Relaxed point defects in BeRb2Se2 (Ibam)

Each is one defect in a periodic cell, named by the atoms that it adds and removes. Nearby atoms may have rearranged, and its site needn't be the most stable one. Unless it was free, the lattice is the bulk crystal's, which may come from another functional.

One Se vacancy (Be10Rb20Se19, charge +2), relaxed in r2SCAN+rVV10:
49
Lattice="-3.4996 6.6985 -9.2257 -3.4996 -6.6985 -9.2257 -10.4989 6.6985 3.0752" pbc="T T T"
Be -7.186 -0.242 -16.601
Se -8.09 1.299 -15.44
Be -6.953 0.03 -13.811
Se -8.144 -1.224 -12.358
Rb -5.989 4.668 -12.359
Se -5.803 1.265 -12.311
Rb -9.344 1.973 -12.329
Rb -12.802 4.713 -12.297
Se -9.356 5.446 -12.306
Se -16.262 5.461 -12.306
Be -6.992 0.012 -10.784
Be -10.511 6.69 -10.758
Rb -9.296 -1.984 -9.267
Se -8.161 1.262 -9.257
Rb -11.598 1.99 -9.282
Rb -5.963 -4.722 -9.232
Se -5.838 -1.249 -9.248
Rb -4.663 2.001 -9.232
Rb -8.166 4.744 -9.231
Rb -15.132 4.752 -9.223
Se -11.67 5.428 -9.201
Se -4.465 5.598 -9.226
Se -9.348 7.938 -9.218
Rb -12.814 8.646 -9.201
Be -7.008 0.005 -7.713
Be -10.503 6.693 -7.679
Rb -4.712 -1.935 -6.167
Se -8.204 -1.215 -6.172
Se -5.831 1.25 -6.165
Rb -9.196 2.023 -6.166
Rb -11.608 11.35 -6.158
Rb -2.361 1.962 -6.137
Rb -5.952 4.673 -6.098
Rb -12.884 4.838 -6.123
Se -9.353 5.443 -6.13
Se -11.667 7.948 -6.125
Rb -8.183 8.688 -6.142
Be -7.015 0.002 -4.616
Be -10.497 6.701 -4.593
Se -8.176 1.25 -3.073
Rb -4.694 1.979 -3.082
Rb -8.138 4.723 -3.074
Se -9.324 7.946 -3.064
Rb -11.583 2.002 -3.024
Se -11.674 5.455 -3.037
Be -10.472 6.71 -1.573
Se -9.284 5.446 -0.003
Se -11.616 7.978 0.049
Be -10.704 6.447 1.213

One Se vacancy (Be10Rb20Se19, charge -2), relaxed in r2SCAN+rVV10:
49
Lattice="-3.4996 6.6985 -9.2257 -3.4996 -6.6985 -9.2257 -10.4989 6.6985 3.0752" pbc="T T T"
Be -7.1 -0.157 -17.279
Se -5.889 -1.308 -15.5
Se -8.203 1.155 -15.482
Be -7.012 -0.042 -13.961
Se -5.841 1.204 -12.406
Rb -5.848 4.677 -12.367
Se -8.182 -1.278 -12.345
Rb -9.334 1.947 -12.314
Rb -12.825 4.789 -12.291
Se -9.325 5.445 -12.307
Be -7.003 -0.027 -10.826
Be -10.48 6.751 -10.761
Se -5.885 -1.312 -9.273
Se -8.131 1.243 -9.274
Rb -4.621 1.845 -9.294
Rb -15.159 4.694 -9.288
Rb -12.884 8.697 -9.267
Rb -5.816 -4.756 -9.222
Rb -9.365 -1.929 -9.222
Rb -8.318 4.695 -9.205
Se -4.955 5.152 -9.239
Se -11.662 5.536 -9.219
Se -9.308 8.009 -9.225
Rb -11.791 1.95 -8.903
Be -6.978 -0.019 -7.733
Be -10.47 6.798 -7.665
Rb -4.632 -2.039 -6.18
Se -8.129 -1.222 -6.158
Se -5.729 1.183 -6.188
Rb -9.073 2.158 -6.167
Rb -11.595 11.55 -6.152
Rb -5.858 4.663 -6.138
Rb -12.805 4.846 -6.124
Se -9.254 5.609 -6.113
Se -11.591 8.069 -6.119
Rb -8.126 8.746 -6.122
Be -6.949 0.007 -4.628
Be -10.451 6.789 -4.554
Rb -11.794 1.919 -3.401
Se -8.099 1.297 -3.093
Rb -4.626 1.959 -3.075
Rb -8.206 4.769 -3.005
Se -11.61 5.504 -3.027
Se -9.312 8.015 -2.958
Rb -12.803 8.669 -3.026
Se -1.193 1.2 -2.94
Be -10.499 6.718 -1.405
Se -9.373 5.439 0.132
Be -10.594 6.554 1.905

One Be vacancy (Be9Rb20Se20, charge -2), loosely relaxed in r2SCAN+rVV10:
49
Lattice="-3.4996 6.6985 -9.2257 -3.4996 -6.6985 -9.2257 -10.4989 6.6985 3.0752" pbc="T T T"
Se -5.765 -1.451 -15.017
Se -8.216 1.407 -15.018
Be -6.99 -0.04 -13.708
Rb -5.878 4.578 -12.556
Rb -12.888 4.746 -12.253
Se -9.35 5.493 -12.287
Se -5.764 1.149 -12.165
Se -8.243 -1.245 -12.15
Rb -9.368 1.994 -12.093
Rb -4.616 -2.123 -12.034
Be -10.499 6.749 -10.763
Be -7.003 -0.045 -10.671
Se -4.731 5.243 -9.599
Rb -11.628 1.994 -9.429
Rb -8.109 4.744 -9.272
Se -9.285 7.986 -9.252
Rb -4.659 1.922 -9.164
Se -11.647 5.493 -9.239
Rb -12.899 8.72 -9.248
Rb -9.39 -1.968 -9.093
Se -5.884 -1.317 -9.085
Se -8.146 1.257 -9.132
Rb -5.572 -4.958 -9.038
Be -10.46 6.754 -7.735
Be -7.024 0.013 -7.595
Se -12.774 1.408 -6.504
Rb -5.564 4.911 -6.331
Rb -12.825 4.762 -6.204
Se -9.255 5.517 -6.235
Se -11.643 8.002 -6.209
Rb -8.117 8.76 -6.17
Rb -4.677 -1.935 -6.102
Se -8.244 -1.181 -6.066
Se -5.854 1.302 -6.092
Rb -9.379 2.058 -6.134
Rb -11.932 11.612 -5.968
Be -10.473 6.712 -4.706
Be -7.036 0.054 -4.567
Rb -11.927 1.738 -3.266
Se -1.242 1.144 -3.216
Rb -8.104 4.732 -3.208
Se -11.61 5.38 -3.215
Se -9.351 7.956 -3.168
Se -8.211 1.288 -3.051
Rb -4.595 2.022 -3.053
Rb -12.838 8.621 -3.136
Be -10.493 6.654 -1.629
Se -9.259 5.452 -0.147
Be -10.507 6.666 1.408

One Be vacancy (Be9Rb20Se20, charge -1, atomic moments summing to 0.6 μB), relaxed in r2SCAN+rVV10:
49
Lattice="-3.4996 6.6985 -9.2257 -3.4996 -6.6985 -9.2257 -10.4989 6.6985 3.0752" pbc="T T T"
Se -5.826 -1.403 -15.084
Se -8.158 1.366 -15.094
Be -6.994 -0.029 -13.699
Rb -5.866 4.601 -12.509
Rb -12.882 4.745 -12.255
Se -9.346 5.479 -12.296
Se -8.232 -1.237 -12.183
Se -5.753 1.156 -12.187
Rb -4.632 -2.097 -12.093
Rb -9.37 1.993 -12.146
Be -10.499 6.73 -10.763
Be -7.004 -0.035 -10.683
Se -4.668 5.296 -9.518
Rb -11.627 1.995 -9.38
Rb -8.116 4.743 -9.27
Se -8.15 1.261 -9.157
Rb -4.644 1.91 -9.167
Se -11.651 5.479 -9.231
Se -9.292 7.973 -9.249
Rb -12.866 8.713 -9.236
Rb -5.672 -4.913 -9.086
Rb -9.376 -1.974 -9.128
Se -5.887 -1.314 -9.115
Be -10.46 6.741 -7.724
Be -7.028 0.013 -7.613
Se -12.842 1.366 -6.43
Rb -5.657 4.87 -6.283
Rb -12.829 4.775 -6.184
Se -9.256 5.511 -6.215
Se -11.635 7.996 -6.195
Rb -8.123 8.75 -6.162
Rb -4.671 -1.924 -6.119
Se -8.242 -1.188 -6.085
Se -5.86 1.296 -6.106
Rb -9.372 2.051 -6.14
Rb -11.838 11.57 -6.018
Be -10.469 6.712 -4.688
Be -7.037 0.043 -4.578
Se -1.246 1.157 -3.191
Rb -11.828 1.784 -3.214
Rb -8.12 4.725 -3.173
Se -11.609 5.385 -3.185
Se -8.205 1.275 -3.052
Rb -4.631 2.015 -3.066
Se -9.346 7.961 -3.142
Rb -12.852 8.608 -3.134
Be -10.492 6.665 -1.617
Se -9.263 5.462 -0.118
Be -10.504 6.671 1.396

One interstitial Se atom (Be10Rb20Se21, charge -2), relaxed in r2SCAN+rVV10:
51
Lattice="-3.4996 6.6985 -9.2257 -3.4996 -6.6985 -9.2257 -10.4989 6.6985 3.0752" pbc="T T T"
Be -6.587 -0.167 -16.987
Se -7.922 1.232 -15.449
Be -6.926 -0.001 -13.854
Se -8.155 -1.278 -12.363
Rb -9.354 1.938 -12.437
Rb -12.867 4.682 -12.332
Rb -4.809 -2.024 -12.227
Se -5.95 1.323 -12.246
Se -16.137 5.438 -12.201
Se -9.571 5.473 -12.17
Rb -5.999 5.002 -11.84
Be -7.034 0.014 -10.77
Be -10.903 6.866 -10.634
Rb -9.181 -1.997 -9.269
Rb -11.627 2.073 -9.329
Se -3.846 5.122 -9.3
Rb -5.003 -4.451 -9.228
Se -5.803 -1.19 -9.185
Se -8.202 1.188 -9.21
Rb -8.997 4.448 -9.166
Se -12.132 5.567 -9.164
Se -6.995 6.692 -9.193
Rb -4.825 1.999 -9.127
Se -10.142 8.271 -9.09
Rb -13.269 8.985 -9.052
Be -6.968 -0.014 -7.624
Be -10.93 6.824 -7.606
Rb -5.89 4.939 -6.584
Rb -7.991 8.391 -6.555
Rb -11.225 11.097 -6.273
Se -12.361 1.131 -6.159
Rb -9.187 2.028 -6.167
Se -8.049 -1.32 -6.146
Se -9.617 5.462 -6.147
Rb -4.646 -1.934 -5.96
Se -5.845 1.281 -6.034
Rb -12.874 4.623 -5.994
Rb -2.408 2.005 -5.937
Se -12.042 7.842 -5.93
Be -10.649 6.687 -4.551
Be -7.07 0.007 -4.539
Rb -8.091 4.702 -3.235
Se -9.306 7.954 -3.21
Se -8.354 1.268 -3.116
Rb -11.627 2.022 -2.989
Se -11.698 5.448 -2.886
Rb -4.598 1.759 -2.576
Be -10.357 6.713 -1.545
Se -8.966 5.55 -0.167
Se -11.384 7.937 0.054
Be -10.063 6.569 1.517

One interstitial Se atom (Be10Rb20Se21, charge -1, atomic moments summing to 0.6 μB), relaxed in r2SCAN+rVV10:
51
Lattice="-3.4996 6.6985 -9.2257 -3.4996 -6.6985 -9.2257 -10.4989 6.6985 3.0752" pbc="T T T"
Be -6.726 -0.039 -16.917
Se -7.974 1.275 -15.414
Be -6.933 0.015 -13.839
Rb -9.338 1.922 -12.386
Rb -4.766 -1.974 -12.258
Se -8.139 -1.28 -12.347
Rb -12.874 4.657 -12.326
Se -5.904 1.324 -12.246
Se -9.523 5.425 -12.206
Se -16.186 5.467 -12.235
Rb -5.974 4.942 -11.992
Be -7.014 0.011 -10.762
Be -10.771 6.738 -10.703
Rb -9.234 -2.033 -9.25
Rb -11.651 2.003 -9.302
Rb -5.066 -4.353 -9.224
Se -5.776 -1.147 -9.187
Se -8.222 1.146 -9.208
Rb -8.933 4.352 -9.17
Se -4.165 5.335 -9.234
Se -12.024 5.51 -9.172
Se -6.999 6.698 -9.197
Se -9.832 8.063 -9.16
Rb -4.766 2.034 -9.143
Rb -13.07 8.793 -9.14
Be -6.984 -0.011 -7.632
Be -10.78 6.741 -7.62
Rb -5.924 4.911 -6.397
Rb -8.024 8.455 -6.403
Rb -11.427 11.303 -6.179
Se -8.094 -1.323 -6.148
Se -12.472 1.189 -6.147
Rb -9.232 1.975 -6.137
Se -9.543 5.427 -6.131
Rb -4.66 -1.921 -6.009
Se -5.859 1.28 -6.049
Rb -2.382 2.014 -6.015
Rb -12.846 4.696 -6.019
Se -11.873 7.919 -6.018
Be -7.065 -0.015 -4.556
Be -10.591 6.696 -4.561
Rb -8.114 4.687 -3.154
Se -9.283 7.92 -3.157
Se -8.31 1.233 -3.085
Rb -11.622 2.042 -2.994
Se -11.714 5.477 -2.937
Rb -4.573 1.789 -2.771
Be -10.407 6.701 -1.533
Se -9.124 5.48 -0.076
Se -11.454 7.971 0.037
Be -10.217 6.656 1.526

One interstitial Rb atom (Be10Rb21Se20, charge +1), loosely relaxed in r2SCAN+rVV10:
51
Lattice="-3.4996 6.6985 -9.2257 -3.4996 -6.6985 -9.2257 -10.4989 6.6985 3.0752" pbc="T T T"
Be -6.906 0.007 -16.928
Se -8.05 1.297 -15.383
Be -6.921 0.013 -13.825
Rb -9.367 1.888 -12.365
Se -8.094 -1.277 -12.305
Se -5.832 1.283 -12.297
Rb -5.866 4.74 -12.276
Rb -12.853 4.755 -12.3
Se -9.399 5.421 -12.305
Se -16.241 5.484 -12.308
Be -6.972 0.007 -10.774
Be -10.57 6.713 -10.787
Rb -5.467 -4.428 -9.36
Rb -8.546 4.428 -9.361
Rb -9.332 -1.972 -9.263
Rb -11.681 1.963 -9.262
Se -5.781 -1.179 -9.221
Se -8.204 1.177 -9.244
Rb -4.669 1.976 -9.231
Rb -15.14 4.752 -9.236
Se -4.545 5.397 -9.242
Se -11.749 5.482 -9.229
Se -9.442 7.993 -9.228
Rb -12.887 8.706 -9.232
Be -6.996 0 -7.693
Be -10.587 6.707 -7.683
Rb -6.997 6.685 -7.692
Se -8.214 -1.176 -6.164
Se -12.746 1.224 -6.178
Rb -9.323 1.976 -6.152
Rb -11.649 11.413 -6.187
Rb -4.66 -1.971 -6.12
Se -5.79 1.181 -6.142
Rb -12.842 4.715 -6.123
Se -9.449 5.397 -6.142
Se -11.746 7.924 -6.131
Rb -5.446 4.426 -6.02
Rb -8.527 8.966 -6.026
Be -7.02 0.008 -4.613
Be -10.558 6.681 -4.58
Se -8.161 1.282 -3.09
Rb -11.602 2.008 -3.078
Rb -8.125 4.738 -3.107
Se -11.691 5.434 -3.052
Se -9.353 7.932 -3.075
Rb -12.809 8.662 -3.051
Rb -4.626 1.887 -3.02
Be -10.496 6.661 -1.542
Se -9.303 5.434 -0.03
Se -11.638 7.931 -0.009
Be -10.431 6.683 1.498

One interstitial Be atom (Be11Rb20Se20, charge +2), relaxed in r2SCAN+rVV10:
51
Lattice="-3.4996 6.6985 -9.2257 -3.4996 -6.6985 -9.2257 -10.4989 6.6985 3.0752" pbc="T T T"
Be -7.335 -0.001 -17.029
Se -9.027 1.02 -15.731
Se -6.039 -1.152 -15.419
Rb -11.873 2.666 -14.938
Be -6.845 -0.34 -13.58
Rb -5.859 4.702 -12.46
Se -9.524 5.219 -12.454
Se -5.895 1.209 -12.376
Rb -9.378 1.737 -12.36
Rb -13.123 4.786 -12.306
Se -8.082 -1.455 -12.203
Be -10.728 6.349 -11.062
Be -7.006 -0.03 -10.72
Rb -5.724 -4.45 -9.539
Rb -8.16 4.564 -9.462
Se -8.203 1.232 -9.257
Rb -4.653 1.978 -9.257
Se -4.789 5.393 -9.347
Se -5.791 -1.158 -9.2
Rb -11.662 1.938 -9.159
Rb -15.036 4.636 -9.17
Se -11.493 5.533 -9.191
Rb -12.85 8.666 -9.195
Rb -9.327 -2.045 -9.148
Se -8.716 7.936 -8.809
Be -7.04 0.069 -7.688
Be -10.279 6.81 -7.669
Be -7.471 7.048 -7.271
Rb -4.723 -2.186 -6.258
Se -8.457 -0.908 -6.164
Rb -2.353 1.914 -6.197
Rb -12.812 4.842 -6.184
Se -8.867 5.681 -6.194
Se -11.522 7.975 -6.172
Rb -11.821 11.506 -6.156
Se -5.732 1.096 -6.131
Se -13.023 1.303 -6.112
Rb -9.341 2.236 -6.149
Rb -5.681 4.392 -6.09
Be -7.063 0.002 -4.678
Be -10.383 6.83 -4.572
Se -11.5 5.375 -3.223
Rb -11.644 1.897 -3.128
Se -8.102 1.264 -2.997
Rb -4.658 1.74 -2.986
Rb -8.059 4.761 -3.019
Se -9.33 7.993 -2.98
Be -10.469 6.649 -1.562
Se -11.707 7.869 -0.116
Se -9.332 5.434 0.002
Be -10.589 6.678 1.486

One interstitial Be atom (Be11Rb20Se20, charge +1, atomic moments summing to 0.5 μB), loosely relaxed in r2SCAN+rVV10:
51
Lattice="-3.4996 6.6985 -9.2257 -3.4996 -6.6985 -9.2257 -10.4989 6.6985 3.0752" pbc="T T T"
Be -7.335 0.015 -17.014
Se -9.013 1.019 -15.734
Se -6.019 -1.16 -15.409
Rb -11.9 2.526 -15.025
Be -6.86 -0.308 -13.603
Se -5.881 1.205 -12.354
Rb -9.377 1.77 -12.378
Rb -5.843 4.703 -12.422
Se -9.486 5.268 -12.422
Rb -13.067 4.785 -12.306
Se -8.099 -1.429 -12.223
Be -10.673 6.406 -10.989
Be -7.001 -0.039 -10.724
Rb -5.762 -4.532 -9.532
Rb -8.136 4.569 -9.47
Se -4.658 5.356 -9.375
Se -8.199 1.217 -9.255
Rb -9.325 -2.036 -9.165
Se -5.797 -1.192 -9.203
Rb -11.652 1.975 -9.164
Rb -4.647 1.96 -9.243
Rb -15.043 4.641 -9.164
Se -11.539 5.519 -9.185
Rb -12.788 8.707 -9.184
Se -8.853 7.94 -8.861
Be -7.03 0.05 -7.691
Be -10.325 6.809 -7.636
Be -7.453 6.805 -7.429
Rb -4.751 -2.192 -6.23
Se -8.404 -0.962 -6.159
Rb -2.356 1.938 -6.181
Rb -9.319 2.214 -6.155
Rb -5.726 4.447 -6.159
Se -5.748 1.117 -6.136
Se -13.003 1.333 -6.108
Rb -12.792 4.835 -6.149
Se -9 5.693 -6.126
Se -11.59 7.994 -6.147
Rb -11.783 11.518 -6.146
Be -7.049 0.002 -4.659
Be -10.415 6.802 -4.569
Se -11.56 5.401 -3.154
Rb -11.668 1.928 -3.113
Rb -8.078 4.787 -3.056
Se -8.101 1.271 -3.003
Rb -4.661 1.781 -3.002
Se -9.345 8.019 -2.989
Be -10.469 6.676 -1.556
Se -11.691 7.888 -0.093
Se -9.273 5.477 -0.02
Be -10.531 6.685 1.492

Se in place of one Rb atom (Be10Rb19Se21, charge +1), loosely relaxed in r2SCAN+rVV10:
50
Lattice="-3.4996 6.6985 -9.2257 -3.4996 -6.6985 -9.2257 -10.4989 6.6985 3.0752" pbc="T T T"
Be -7.147 -0.116 -16.668
Se -8.155 1.308 -15.377
Be -6.97 0.058 -13.806
Rb -9.333 2.011 -12.355
Se -9.338 5.471 -12.373
Se -8.189 -1.195 -12.334
Se -5.82 1.285 -12.299
Rb -5.836 4.723 -12.314
Se -16.267 5.524 -12.281
Rb -4.72 -1.971 -12.23
Rb -12.805 4.759 -12.179
Be -10.265 6.974 -11.137
Be -7.041 0.039 -10.772
Rb -11.537 1.77 -9.406
Se -8.182 1.316 -9.256
Rb -5.801 -4.669 -9.234
Rb -9.359 -2.019 -9.25
Se -5.981 -1.241 -9.23
Rb -4.612 1.885 -9.219
Rb -8.1 4.746 -9.215
Se -4.513 5.546 -9.194
Se -9.567 7.721 -9.24
Rb -12.849 8.545 -9.188
Se -11.801 4.966 -8.468
Be -7.079 0.037 -7.705
Be -10.54 6.538 -7.377
Se -12.946 3.842 -6.649
Rb -4.477 -1.858 -6.389
Se -12.778 1.429 -6.386
Se -8.283 -1.16 -6.155
Se -5.857 1.279 -6.178
Rb -9.367 2.172 -6.214
Rb -8.171 8.766 -6.194
Rb -5.833 4.695 -6.12
Se -11.643 7.961 -6.107
Rb -11.662 11.408 -6.142
Se -9.101 5.56 -6.04
Be -7.043 0.034 -4.713
Be -10.479 6.703 -4.596
Rb -11.693 2.115 -3.171
Rb -4.565 2.076 -3.175
Se -8.199 1.306 -3.129
Se -1.2 1.254 -3.11
Se -11.613 5.484 -3.073
Se -9.328 8.015 -3.079
Rb -12.814 8.693 -3.11
Rb -8.138 4.776 -3.009
Be -10.504 6.711 -1.577
Se -9.358 5.42 0.015
Be -10.535 6.735 1.393

Se in place of one Rb atom (Be10Rb19Se21, charge +3), loosely relaxed in r2SCAN+rVV10:
50
Lattice="-3.4996 6.6985 -9.2257 -3.4996 -6.6985 -9.2257 -10.4989 6.6985 3.0752" pbc="T T T"
Be -7.006 0.064 -16.961
Se -8.173 1.288 -15.42
Be -6.982 0.038 -13.963
Se -8.175 -1.257 -12.384
Se -5.835 1.339 -12.414
Rb -9.405 1.977 -12.391
Se -16.317 5.481 -12.359
Rb -4.724 -2.006 -12.299
Rb -5.826 4.772 -12.332
Rb -12.89 4.725 -12.158
Se -9.379 5.426 -12.203
Be -6.998 0.054 -11.185
Be -10.292 6.996 -11.037
Rb -5.726 -4.572 -9.263
Rb -11.666 1.807 -9.306
Se -4.682 5.535 -9.263
Rb -9.394 -2.103 -9.241
Se -6.086 -0.793 -9.229
Se -7.897 0.925 -9.192
Rb -4.643 2.161 -9.218
Rb -8.033 4.733 -9.229
Se -9.501 7.832 -9.176
Rb -12.902 8.605 -9.244
Se -11.873 5.102 -8.677
Be -10.402 6.485 -7.623
Be -7.022 0.021 -7.23
Se -12.795 5.068 -6.493
Rb -4.485 -1.957 -6.256
Se -12.892 1.353 -6.23
Rb -5.764 4.728 -6.193
Rb -8.069 8.64 -6.203
Rb -11.657 11.516 -6.167
Rb -9.486 2.1 -6.127
Se -9.123 5.492 -6.135
Se -12.01 7.335 -6.115
Se -8.193 -1.308 -6.04
Se -5.813 1.269 -5.999
Be -10.435 6.48 -4.551
Be -7.028 -0.02 -4.537
Rb -11.697 2.031 -3.207
Se -9.399 7.965 -3.193
Se -8.213 1.267 -3.074
Rb -4.499 2.015 -3.058
Rb -8.104 4.714 -3.055
Se -11.603 5.361 -3.059
Rb -12.816 8.659 -3.085
Be -10.5 6.677 -1.579
Se -11.644 7.955 -0.063
Se -9.326 5.42 -0.015
Be -10.507 6.732 1.492

Se in place of one Rb atom (Be10Rb19Se21, charge -1), loosely relaxed in r2SCAN+rVV10:
50
Lattice="-3.4996 6.6985 -9.2257 -3.4996 -6.6985 -9.2257 -10.4989 6.6985 3.0752" pbc="T T T"
Be -7.065 -0.125 -16.78
Se -8.163 1.224 -15.373
Se -5.818 -1.292 -15.294
Be -6.993 -0.018 -13.792
Rb -5.88 4.702 -12.367
Se -9.282 5.527 -12.404
Se -8.244 -1.185 -12.3
Se -5.827 1.245 -12.299
Rb -9.373 2.054 -12.333
Rb -12.829 4.833 -12.266
Be -7.096 0.059 -10.758
Be -10.435 6.783 -10.808
Rb -8.13 4.829 -9.268
Se -11.537 5.518 -9.301
Rb -12.821 8.661 -9.254
Rb -5.689 -4.624 -9.203
Rb -9.398 -1.894 -9.23
Se -6.063 -1.205 -9.219
Se -8.26 1.379 -9.241
Rb -4.632 1.852 -9.246
Se -4.633 5.347 -9.209
Se -9.274 8.045 -9.249
Rb -11.741 2.09 -9.146
Rb -14.888 4.771 -8.865
Be -7.112 0.088 -7.696
Be -10.479 6.705 -7.684
Rb -4.444 -1.901 -6.48
Se -5.84 1.293 -6.198
Rb -9.466 2.16 -6.152
Se -9.192 5.586 -6.166
Se -11.701 7.898 -6.173
Rb -8.144 8.78 -6.169
Se -8.282 -1.123 -6.143
Se -12.837 0.976 -6.131
Se -12.839 3.365 -6.119
Rb -5.872 4.703 -6.125
Rb -11.637 11.292 -6.115
Be -7.002 0.071 -4.665
Be -10.508 6.691 -4.663
Se -8.139 1.346 -3.111
Rb -11.713 2.05 -3.126
Rb -4.63 2.055 -3.1
Rb -8.176 4.804 -3.085
Se -11.578 5.488 -3.054
Se -9.338 8.044 -3.064
Rb -12.822 8.656 -3.07
Se -1.193 1.224 -3.042
Be -10.482 6.735 -1.552
Se -9.331 5.441 0.005
Be -10.59 6.586 1.457

Se in place of one Rb atom (Be10Rb19Se21, charge -3), relaxed in r2SCAN+rVV10:
50
Lattice="-3.4996 6.6985 -9.2257 -3.4996 -6.6985 -9.2257 -10.4989 6.6985 3.0752" pbc="T T T"
Be -6.952 -0.319 -16.887
Se -8.165 1.114 -15.401
Se -5.838 -1.412 -15.197
Be -7.03 -0.056 -13.803
Se -9.231 5.578 -12.464
Rb -9.4 2.096 -12.354
Rb -5.842 4.681 -12.381
Se -8.347 -1.161 -12.295
Se -5.894 1.242 -12.305
Rb -12.848 4.873 -12.269
Be -10.395 6.831 -10.854
Be -7.212 0.069 -10.75
Se -11.497 5.563 -9.386
Rb -4.531 1.613 -9.271
Rb -8.14 4.854 -9.302
Se -9.243 8.071 -9.298
Rb -12.865 8.605 -9.294
Rb -5.265 -4.511 -9.201
Rb -9.49 -1.896 -9.203
Se -6.264 -1.227 -9.23
Se -8.357 1.429 -9.233
Se -4.707 5.139 -9.208
Rb -11.935 2.22 -8.891
Rb -14.866 4.81 -8.789
Be -7.204 0.11 -7.714
Be -10.517 6.639 -7.668
Rb -4.38 -1.836 -6.613
Se -5.845 1.302 -6.244
Se -12.973 4.125 -6.165
Se -9.118 5.615 -6.188
Se -11.61 7.925 -6.193
Rb -8.09 8.77 -6.242
Se -8.301 -1.098 -6.124
Se -12.696 0.64 -6.096
Rb -9.643 2.235 -6.145
Rb -5.869 4.661 -6.132
Rb -11.544 11.124 -6.078
Be -6.992 0.103 -4.7
Be -10.511 6.655 -4.696
Rb -11.95 2.21 -3.377
Se -8.123 1.387 -3.155
Rb -4.548 2.089 -3.093
Rb -8.194 4.811 -3.103
Rb -12.781 8.592 -3.055
Se -1.159 1.127 -2.994
Se -11.517 5.527 -3.026
Se -9.3 8.075 -3.036
Be -10.435 6.716 -1.5
Se -9.321 5.327 -0.016
Be -10.458 6.396 1.607

Se in place of one Rb atom (Be10Rb19Se21, charge +2, atomic moments summing to 0.6 μB), loosely relaxed in r2SCAN+rVV10:
50
Lattice="-3.4996 6.6985 -9.2257 -3.4996 -6.6985 -9.2257 -10.4989 6.6985 3.0752" pbc="T T T"
Be -7.162 -0.138 -16.644
Se -8.162 1.298 -15.374
Be -6.969 0.056 -13.818
Rb -9.333 2.025 -12.36
Se -9.332 5.467 -12.359
Se -8.182 -1.192 -12.33
Se -5.813 1.286 -12.313
Rb -5.844 4.719 -12.313
Se -16.271 5.512 -12.28
Rb -4.707 -1.986 -12.221
Rb -12.816 4.748 -12.177
Be -10.27 6.963 -11.128
Be -7.028 0.057 -10.824
Rb -11.503 1.775 -9.415
Rb -5.823 -4.676 -9.231
Rb -9.383 -2.031 -9.244
Se -6.019 -1.228 -9.231
Se -8.144 1.281 -9.248
Rb -4.609 1.918 -9.224
Rb -8.095 4.742 -9.221
Se -4.49 5.575 -9.21
Se -9.571 7.712 -9.226
Rb -12.863 8.549 -9.192
Se -11.812 4.965 -8.48
Be -7.059 0.058 -7.645
Be -10.546 6.537 -7.4
Se -12.864 3.902 -6.593
Rb -4.479 -1.877 -6.372
Se -12.817 1.5 -6.404
Se -8.25 -1.176 -6.155
Se -5.841 1.275 -6.157
Rb -9.381 2.145 -6.197
Rb -8.172 8.752 -6.198
Rb -5.848 4.692 -6.123
Se -11.658 7.937 -6.106
Rb -11.663 11.416 -6.148
Se -9.131 5.538 -6.045
Be -7.028 0.026 -4.687
Be -10.476 6.698 -4.606
Rb -11.688 2.094 -3.178
Rb -4.573 2.078 -3.158
Se -8.199 1.293 -3.125
Se -1.218 1.259 -3.136
Se -11.601 5.478 -3.085
Se -9.327 8 -3.089
Rb -12.827 8.711 -3.115
Rb -8.124 4.764 -3.014
Be -10.501 6.734 -1.578
Se -9.37 5.441 -0.001
Be -10.552 6.759 1.365

Se in place of one Rb atom (Be10Rb19Se21, charge +4, atomic moments summing to 0.6 μB), relaxed in r2SCAN+rVV10:
50
Lattice="-3.4996 6.6985 -9.2257 -3.4996 -6.6985 -9.2257 -10.4989 6.6985 3.0752" pbc="T T T"
Be -7.025 0.045 -16.977
Se -8.164 1.295 -15.458
Be -6.986 0.052 -13.981
Se -8.168 -1.249 -12.423
Se -5.823 1.329 -12.441
Rb -9.403 1.996 -12.431
Se -16.315 5.504 -12.391
Rb -4.699 -1.991 -12.307
Rb -5.867 4.748 -12.32
Se -9.372 5.44 -12.201
Rb -12.87 4.751 -12.136
Be -7.001 0.058 -11.219
Be -10.285 7.005 -11.032
Rb -5.777 -4.585 -9.255
Rb -9.39 -2.108 -9.251
Rb -11.583 1.789 -9.307
Se -4.709 5.521 -9.268
Se -6.154 -0.797 -9.24
Se -7.921 0.92 -9.215
Rb -4.663 2.139 -9.234
Rb -8.061 4.697 -9.208
Se -9.483 7.825 -9.162
Rb -12.901 8.577 -9.236
Se -11.833 5.088 -8.685
Be -10.369 6.476 -7.615
Be -7.04 0.029 -7.22
Se -12.834 5.129 -6.522
Rb -4.492 -1.94 -6.259
Se -12.852 1.254 -6.25
Rb -5.792 4.731 -6.206
Rb -8.066 8.661 -6.177
Rb -11.657 11.382 -6.159
Rb -2.336 1.99 -6.127
Rb -9.462 2.107 -6.115
Se -9.12 5.503 -6.1
Se -11.999 7.35 -6.091
Se -8.22 -1.284 -6.037
Se -5.821 1.277 -6.01
Be -7.034 -0.011 -4.532
Be -10.422 6.488 -4.53
Rb -11.679 2.067 -3.224
Se -9.408 7.988 -3.167
Se -8.198 1.29 -3.065
Rb -4.514 2.022 -3.068
Rb -8.08 4.721 -3.053
Se -11.603 5.401 -3.01
Be -10.483 6.696 -1.563
Se -9.319 5.425 -0.008
Se -11.626 7.947 -0.025
Be -10.51 6.681 1.499
